Relaxed structures: P63/mmc BN(0001) on P-3m1 MgBr2(0001)

7 cells of BN(0001) on 3 of MgBr2(0001), with [5-4-10] along [1-100]; the film is strained by +0.0% and +0.0% in the plane and +0.4% along its normal. The learned potential PET-MAD placed the film on the substrate, for up to three pairs of terminations. DFT then relaxed up to 6 Å on each side of the interface, with the rest of the substrate held and the rest of the film rigid, and the same atoms of each slab alone.

The interface (42 B, 18 Br, 9 Mg and 42 N atoms), relaxed in r2SCAN+rVV10:
111
Lattice="0 6.6227 0 -5.7354 -3.3114 0 0 0 50.4" pbc="T T F"
Br -3.821 -2.206 7.476
Br -5.733 1.105 7.476
Br -1.91 1.105 7.476
Mg -3.823 0.002 8.979
Mg 0 0.002 8.979
Mg -1.912 3.314 8.979
Br -5.733 -1.103 10.474
Br -1.909 -1.103 10.474
Br -3.821 2.209 10.474
Br -3.824 -2.208 13.734
Br -1.912 1.104 13.734
Br 0 4.415 13.734
Mg -3.824 0 15.232
Mg 0 0 15.232
Mg -1.912 3.311 15.232
Br -1.912 -1.104 16.729
Br -3.824 2.208 16.729
Br 0 2.208 16.729
Br -3.842 -2.207 19.933
Br -1.928 1.105 19.932
Br -0.019 4.419 19.932
Mg -3.843 0.003 21.427
Mg -0.018 0.002 21.433
Mg -1.93 3.313 21.429
Br -1.935 -1.102 22.928
Br -3.84 2.208 22.929
Br -0.017 2.213 22.929
N -3.643 -1.397 26.326
B -5.009 -0.924 26.334
B -2.55 -0.451 26.336
N -5.281 0.496 26.327
N -2.823 0.968 26.328
B -4.189 1.442 26.334
N -0.366 1.441 26.35
B -1.731 1.914 26.332
N -4.463 2.861 26.347
N -2.004 3.334 26.317
B -3.37 3.807 26.33
B -0.911 4.28 26.333
B -0.093 0.022 26.354
N -1.185 5.699 26.352
B -3.667 -1.401 29.605
N -5.032 -0.928 29.606
N -2.574 -0.455 29.606
N -0.116 0.018 29.606
B -5.306 0.491 29.605
B -2.847 0.964 29.605
N -4.213 1.437 29.606
B -0.389 1.437 29.605
N -1.755 1.91 29.605
B -4.486 2.856 29.605
B -2.028 3.329 29.605
N -3.393 3.803 29.605
N -0.936 4.276 29.605
B -1.208 5.695 29.605
N -3.668 -1.397 32.903
B -5.034 -0.924 32.903
B -2.576 -0.451 32.903
B -0.118 0.022 32.903
N -5.307 0.495 32.903
N -2.849 0.968 32.903
B -4.215 1.441 32.903
N -0.391 1.441 32.903
B -1.757 1.914 32.903
N -4.488 2.86 32.903
N -2.03 3.333 32.903
B -3.395 3.806 32.903
B -0.937 4.28 32.903
N -1.21 5.699 32.903
B -3.668 -1.397 36.151
N -5.034 -0.924 36.151
N -2.576 -0.451 36.151
N -0.118 0.022 36.151
B -5.307 0.495 36.151
B -2.849 0.968 36.151
N -4.215 1.441 36.151
B -0.391 1.441 36.151
N -1.757 1.914 36.151
B -4.488 2.86 36.151
B -2.03 3.333 36.151
N -3.395 3.806 36.151
N -0.937 4.28 36.151
B -1.21 5.699 36.151
N -3.665 -1.399 39.51
B -5.03 -0.926 39.509
B -2.572 -0.453 39.509
B -0.114 0.02 39.509
N -5.303 0.494 39.51
N -2.845 0.967 39.51
B -4.211 1.439 39.509
N -0.387 1.44 39.51
B -1.753 1.912 39.509
N -4.484 2.859 39.51
N -2.026 3.332 39.51
B -3.392 3.805 39.509
B -0.934 4.278 39.509
N -1.207 5.697 39.51
B -3.669 -1.412 42.854
N -5.035 -0.938 42.853
N -2.577 -0.465 42.853
N -0.119 0.008 42.853
B -5.308 0.481 42.854
B -2.85 0.954 42.854
N -4.215 1.427 42.853
B -0.392 1.427 42.854
N -1.757 1.9 42.853
B -4.489 2.846 42.854
B -2.031 3.319 42.854
N -3.396 3.792 42.853
N -0.938 4.265 42.853
B -1.211 5.684 42.854

The strained slab of P63/mmc BN(0001) alone (42 B and 42 N atoms), relaxed in r2SCAN+rVV10:
84
Lattice="0 6.6227 0 -5.7354 -3.3114 0 0 0 30.24" pbc="T T F"
N -3.667 -1.389 6.796
B -5.033 -0.915 6.796
B -2.574 -0.442 6.796
B -0.116 0.031 6.796
N -5.306 0.504 6.796
N -2.848 0.977 6.796
B -4.213 1.45 6.796
N -0.39 1.45 6.796
B -1.755 1.923 6.796
N -4.487 2.869 6.796
N -2.029 3.342 6.796
B -3.394 3.815 6.795
B -0.936 4.288 6.796
N -1.209 5.707 6.796
B -3.683 -1.401 10.131
N -5.049 -0.928 10.13
N -2.591 -0.455 10.13
N -0.133 0.018 10.131
B -5.321 0.491 10.13
B -2.863 0.964 10.13
N -4.229 1.437 10.131
B -0.405 1.438 10.13
N -1.771 1.91 10.131
B -4.502 2.856 10.131
B -2.044 3.329 10.13
N -3.41 3.803 10.131
N -0.952 4.276 10.13
B -1.225 5.695 10.131
N -3.679 -1.394 13.493
B -5.045 -0.921 13.493
B -2.587 -0.448 13.493
B -0.129 0.025 13.493
N -5.318 0.498 13.493
N -2.86 0.971 13.493
B -4.226 1.444 13.493
N -0.402 1.444 13.493
B -1.768 1.917 13.493
N -4.499 2.864 13.493
N -2.041 3.337 13.493
B -3.406 3.81 13.493
B -0.948 4.283 13.493
N -1.221 5.702 13.493
B -3.679 -1.394 16.742
N -5.045 -0.921 16.742
N -2.587 -0.448 16.742
N -0.129 0.025 16.742
B -5.318 0.498 16.742
B -2.86 0.971 16.742
N -4.226 1.444 16.742
B -0.402 1.444 16.742
N -1.768 1.917 16.742
B -4.499 2.864 16.742
B -2.041 3.337 16.742
N -3.406 3.81 16.742
N -0.948 4.283 16.742
B -1.221 5.702 16.742
N -3.676 -1.395 20.101
B -5.041 -0.923 20.1
B -2.583 -0.45 20.1
B -0.125 0.023 20.1
N -5.315 0.497 20.101
N -2.857 0.97 20.101
B -4.222 1.442 20.1
N -0.399 1.443 20.101
B -1.764 1.915 20.1
N -4.495 2.862 20.101
N -2.037 3.335 20.101
B -3.403 3.808 20.1
B -0.945 4.281 20.1
N -1.218 5.7 20.101
B -3.68 -1.408 23.445
N -5.046 -0.935 23.443
N -2.588 -0.462 23.443
N -0.13 0.011 23.443
B -5.319 0.484 23.445
B -2.861 0.957 23.445
N -4.226 1.43 23.443
B -0.403 1.43 23.445
N -1.768 1.903 23.443
B -4.5 2.849 23.445
B -2.042 3.322 23.445
N -3.407 3.795 23.443
N -0.949 4.268 23.443
B -1.222 5.687 23.445
